Relaxed structures: Fm-3m Pd(110) on F-43m BeS(110)

3 cells of Pd(110) on 2 of BeS(110), with [1-1-2] along [001]; the film is strained by +1.9% and +1.9% in the plane and −1.5% along its normal. The learned potential PET-MAD placed the film on the substrate, for up to three pairs of terminations. DFT then relaxed up to 6 Å on each side of the interface, with the rest of the substrate held and the rest of the film rigid, and the same atoms of each slab alone.

The interface (Be22Pd27S22), relaxed in r2SCAN+rVV10:
71
Lattice="0 4.8647 0 -6.8798 0 0 0 0 43.2" pbc="T T F"
S -5.162 3.59 6.8
S -1.722 3.59 6.8
Be -3.442 4.526 7.292
Be -0.002 4.526 7.292
S -6.878 1.22 8.608
S -3.438 1.22 8.608
Be -5.158 2.434 8.55
Be -1.718 2.434 8.55
S -5.159 3.641 10.306
S -1.72 3.641 10.306
Be -6.879 4.861 10.337
Be -3.439 4.861 10.337
S -3.44 1.216 12.03
S 0 1.216 12.03
Be -5.16 2.432 12.03
Be -1.72 2.432 12.03
Be -3.44 0 13.75
Be 0 0 13.75
S -5.16 3.648 13.75
S -1.72 3.648 13.75
S -3.44 1.216 15.47
S 0 1.216 15.47
Be -5.16 2.432 15.47
Be -1.72 2.432 15.47
Be -3.44 0 17.19
Be 0 0 17.19
S -5.16 3.648 17.19
S -1.72 3.648 17.19
S -3.44 1.216 18.91
S 0 1.216 18.91
Be -5.16 2.432 18.91
Be -1.72 2.432 18.91
Be -3.445 0.004 20.622
S -5.161 3.649 20.631
S -1.726 3.656 20.618
Be 0 4.861 20.622
S -0.008 1.22 22.327
Be -5.185 2.426 22.345
Be -1.711 2.419 22.315
S -3.444 1.239 22.351
Be -3.47 4.718 23.859
S -1.654 3.607 24.034
Be -0.092 0.083 24.093
S -5.185 3.629 24.093
Pd -0.958 1.859 25.663
Pd -5.473 0.43 25.761
Pd -3.241 3.525 25.806
Pd -3.189 1.117 27.093
Pd -5.539 2.764 27.064
Pd -0.913 4.367 27.05
Pd -0.917 1.937 28.433
Pd -5.502 0.334 28.458
Pd -3.218 3.553 28.476
Pd -3.216 1.13 29.799
Pd -5.515 2.76 29.782
Pd -0.921 4.378 29.777
Pd -5.512 0.326 31.158
Pd -0.926 1.948 31.158
Pd -3.219 3.569 31.158
Pd -3.218 1.138 32.479
Pd -5.511 2.76 32.479
Pd -0.924 4.381 32.479
Pd -5.507 0.327 33.822
Pd -0.92 1.949 33.822
Pd -3.214 3.571 33.822
Pd -3.212 1.137 35.221
Pd -5.505 2.758 35.221
Pd -0.918 4.38 35.221
Pd -5.504 0.325 36.445
Pd -0.918 1.947 36.445
Pd -3.211 3.568 36.445

The strained slab of Fm-3m Pd(110) alone (Pd27), relaxed in r2SCAN+rVV10:
27
Lattice="0 4.8647 0 -6.8798 0 0 0 0 24" pbc="T T F"
Pd -5.509 0.34 6.714
Pd -0.923 1.961 6.714
Pd -3.216 3.583 6.714
Pd -3.22 1.153 7.898
Pd -5.514 2.775 7.898
Pd -0.927 4.396 7.898
Pd -5.525 0.348 9.328
Pd -0.938 1.97 9.328
Pd -3.232 3.591 9.328
Pd -3.236 1.161 10.646
Pd -5.529 2.783 10.646
Pd -0.943 4.404 10.646
Pd -5.529 0.35 12.01
Pd -0.943 1.971 12.01
Pd -3.236 3.593 12.01
Pd -3.235 1.162 13.331
Pd -5.528 2.784 13.331
Pd -0.941 4.405 13.331
Pd -5.524 0.351 14.674
Pd -0.937 1.973 14.674
Pd -3.231 3.595 14.674
Pd -3.228 1.161 16.073
Pd -5.522 2.782 16.073
Pd -0.935 4.404 16.073
Pd -5.521 0.349 17.297
Pd -0.935 1.971 17.297
Pd -3.228 3.592 17.297
